Relaxed surfaces of Ni2VPb (I4/mmm)

Miller indices refer to the conventional cell with roughly a = 3.5 Å, c = 21.7 Å. A slab's termination, or an adsorbate's site, needn't be the most stable one. Unless it was free, the lattice is the bulk crystal's, which may come from another functional.

A (001) slab (4 Ni, 2 Pb and 2 V atoms), relaxed in RPBE:
8
Lattice="3.6276 0 0 0 3.6276 0 0 0 22.3358" pbc="T T F"
Pb 0 0 7.271
Ni 1.814 0 9.377
Ni 0 1.814 9.377
V 1.814 1.814 11.098
V 0 0 11.238
Ni 1.814 0 12.959
Ni 0 1.814 12.959
Pb 1.814 1.814 15.064

A (001) slab with H added as an adsorbate (1 H, 16 Ni, 8 Pb and 8 V atoms), relaxed in RPBE with the first 16 atoms held:
33
Lattice="7.2553 0 0 0 7.2553 0 0 0 22.3358" pbc="T T F"
Pb 0 0 6.021
Pb 3.628 0 6.021
Pb 0 3.628 6.021
Pb 3.628 3.628 6.021
Ni 1.814 0 8.127
Ni 5.441 0 8.127
Ni 0 1.814 8.127
Ni 3.628 1.814 8.127
Ni 1.814 3.628 8.127
Ni 5.441 3.628 8.127
Ni 0 5.441 8.127
Ni 3.628 5.441 8.127
V 1.814 1.814 9.848
V 5.441 1.814 9.848
V 1.814 5.441 9.848
V 5.441 5.441 9.848
V 0 0 9.987
V 3.628 0 9.996
V 0 3.628 9.996
V 3.628 3.628 9.996
Ni 1.828 0 11.749
Ni 5.428 0 11.749
Ni 0 1.828 11.749
Ni 3.628 1.813 11.713
Ni 1.813 3.628 11.713
Ni 5.442 3.628 11.713
Ni 0 5.428 11.749
Ni 3.628 5.442 11.713
H 0 0 11.986
Pb 1.858 1.858 13.844
Pb 5.397 1.858 13.844
Pb 1.858 5.397 13.844
Pb 5.397 5.397 13.844

A (001) slab with H added as an adsorbate (1 H, 16 Ni, 8 Pb and 8 V atoms), relaxed in RPBE with the first 16 atoms held:
33
Lattice="7.2553 0 0 0 7.2553 0 0 0 22.3358" pbc="T T F"
Pb 0 0 6.021
Pb 3.628 0 6.021
Pb 0 3.628 6.021
Pb 3.628 3.628 6.021
Ni 1.814 0 8.127
Ni 5.441 0 8.127
Ni 0 1.814 8.127
Ni 3.628 1.814 8.127
Ni 1.814 3.628 8.127
Ni 5.441 3.628 8.127
Ni 0 5.441 8.127
Ni 3.628 5.441 8.127
V 1.814 1.814 9.848
V 5.441 1.814 9.848
V 1.814 5.441 9.848
V 5.441 5.441 9.848
V 0 0.006 9.991
V 0 3.622 9.991
V 3.628 3.636 9.989
V 3.628 7.247 9.989
Ni 1.829 0.005 11.709
Ni 5.426 0.005 11.709
Ni 3.628 1.814 11.677
Ni 1.829 3.623 11.709
Ni 5.426 3.623 11.709
Ni 0 5.441 11.713
Ni 3.628 5.441 11.713
Ni 0 1.814 11.765
H 0 1.814 13.345
Pb 1.813 5.441 13.812
Pb 5.442 5.441 13.812
Pb 2.008 1.814 13.895
Pb 5.248 1.814 13.895

A (001) slab with OH added as an adsorbate (1 H, 16 Ni, 1 O, 8 Pb and 8 V atoms), relaxed in RPBE with the first 16 atoms held:
34
Lattice="7.2553 0 0 0 7.2553 0 0 0 22.3358" pbc="T T F"
Pb 0 0 6.021
Pb 3.628 0 6.021
Pb 0 3.628 6.021
Pb 3.628 3.628 6.021
Ni 1.814 0 8.127
Ni 5.441 0 8.127
Ni 0 1.814 8.127
Ni 3.628 1.814 8.127
Ni 1.814 3.628 8.127
Ni 5.441 3.628 8.127
Ni 0 5.441 8.127
Ni 3.628 5.441 8.127
V 1.814 1.814 9.848
V 5.441 1.814 9.848
V 1.814 5.441 9.848
V 5.441 5.441 9.848
V 3.643 0 9.976
V 7.239 0 9.977
V 0.004 3.628 9.999
V 3.623 3.628 9.997
Ni 1.814 0 11.669
Ni 5.439 0 11.713
Ni 3.634 1.811 11.723
Ni 7.253 1.81 11.729
Ni 1.816 3.628 11.708
Ni 5.44 3.628 11.728
Ni 3.634 5.444 11.723
Ni 7.253 5.445 11.729
Pb 5.45 1.803 13.821
Pb 5.45 5.452 13.821
Pb 1.818 1.851 13.853
Pb 1.819 5.403 13.853
O 1.611 3.624 15.521
H 2.349 3.623 16.159

A (001) slab with OH added as an adsorbate (1 H, 16 Ni, 1 O, 8 Pb and 8 V atoms), relaxed in RPBE with the first 16 atoms held:
34
Lattice="7.2553 0 0 0 7.2553 0 0 0 22.3358" pbc="T T F"
Pb 0 0 6.021
Pb 3.628 0 6.021
Pb 0 3.628 6.021
Pb 3.628 3.628 6.021
Ni 1.814 0 8.127
Ni 5.441 0 8.127
Ni 0 1.814 8.127
Ni 3.628 1.814 8.127
Ni 1.814 3.628 8.127
Ni 5.441 3.628 8.127
Ni 0 5.441 8.127
Ni 3.628 5.441 8.127
V 1.814 1.814 9.848
V 5.441 1.814 9.848
V 1.814 5.441 9.848
V 5.441 5.441 9.848
V 3.63 0.002 9.981
V 0.004 3.631 9.995
V 3.626 3.625 9.987
V 7.253 7.253 9.987
Ni 1.813 0.022 11.712
Ni 5.441 0.008 11.716
Ni 3.636 1.813 11.716
Ni 7.246 1.815 11.723
Ni 1.817 3.626 11.724
Ni 5.442 3.618 11.723
Ni 3.65 5.44 11.712
Ni 7.253 5.444 11.724
Pb 5.435 1.807 13.82
Pb 1.807 1.862 13.826
Pb 5.49 5.434 13.826
Pb 1.847 5.475 13.805
O 1.18 4.808 15.817
H 1.663 5.291 16.511

A (001) slab with OH added as an adsorbate (1 H, 16 Ni, 1 O, 8 Pb and 8 V atoms), relaxed in RPBE with the first 16 atoms held:
34
Lattice="7.2553 0 0 0 7.2553 0 0 0 22.3358" pbc="T T F"
Pb 0 0 6.021
Pb 3.628 0 6.021
Pb 0 3.628 6.021
Pb 3.628 3.628 6.021
Ni 1.814 0 8.127
Ni 5.441 0 8.127
Ni 0 1.814 8.127
Ni 3.628 1.814 8.127
Ni 1.814 3.628 8.127
Ni 5.441 3.628 8.127
Ni 0 5.441 8.127
Ni 3.628 5.441 8.127
V 1.814 1.814 9.848
V 5.441 1.814 9.848
V 1.814 5.441 9.848
V 5.441 5.441 9.848
V 0.001 0.001 9.988
V 3.627 0.001 9.988
V 0.001 3.627 9.988
V 3.627 3.627 9.988
Ni 3.644 1.814 11.714
Ni 7.239 1.814 11.714
Ni 1.814 3.644 11.714
Ni 5.441 3.637 11.722
Ni 3.637 5.441 11.722
Ni 7.246 5.441 11.722
Ni 1.814 7.239 11.714
Ni 5.441 7.246 11.722
Pb 1.814 1.814 13.838
Pb 5.441 1.814 13.823
Pb 1.814 5.441 13.823
Pb 5.441 5.441 13.826
O 1.814 1.814 15.991
H 1.814 1.814 16.958
